Relaxed surfaces of MgNi3B2 (P6222)

Miller indices refer to the conventional cell with roughly a = 4.8 Å, c = 8.7 Å. A slab's termination, or an adsorbate's site, needn't be the most stable one. Unless it was free, the lattice is the bulk crystal's, which may come from another functional.

A (10-10) slab (12 B, 6 Mg and 18 Ni atoms), relaxed in RPBE with the first 16 atoms held:
36
Lattice="4.9269 0 0 0 8.8264 0 0 0 21.9015" pbc="T T F"
Ni 1.232 1.102 9.293
Ni 3.695 1.84 9.293
Ni 3.695 4.413 9.293
Ni 1.232 4.782 9.293
Ni 3.695 6.987 9.293
Ni 1.232 7.355 9.293
B 4.52 0 9.769
B 0.407 2.942 9.769
B 0 5.884 10.475
Mg 2.463 0 11.427
Ni 0 1.471 11.427
Mg 2.463 2.942 11.427
Ni 0 4.045 11.427
Mg 2.463 5.884 11.427
Ni 0 7.724 11.427
B 0 5.884 12.379
Mg 0.021 0.012 7.116
Mg 4.906 2.93 7.116
Mg 0 5.884 7.127
Ni 2.463 1.471 7.218
Ni 2.381 4.154 7.151
Ni 2.546 7.614 7.151
B 2.463 5.884 8.127
B 2.055 2.95 8.718
B 2.872 8.818 8.718
B 0.331 0.015 13.177
B 4.596 2.928 13.177
Ni 1.378 4.36 13.549
Ni 3.549 7.409 13.549
Ni 3.636 1.132 13.591
Ni 1.291 1.811 13.591
Ni 3.843 4.772 13.603
Ni 1.084 6.996 13.603
B 2.897 2.996 13.823
B 2.03 8.772 13.823
B 2.463 5.884 14.189
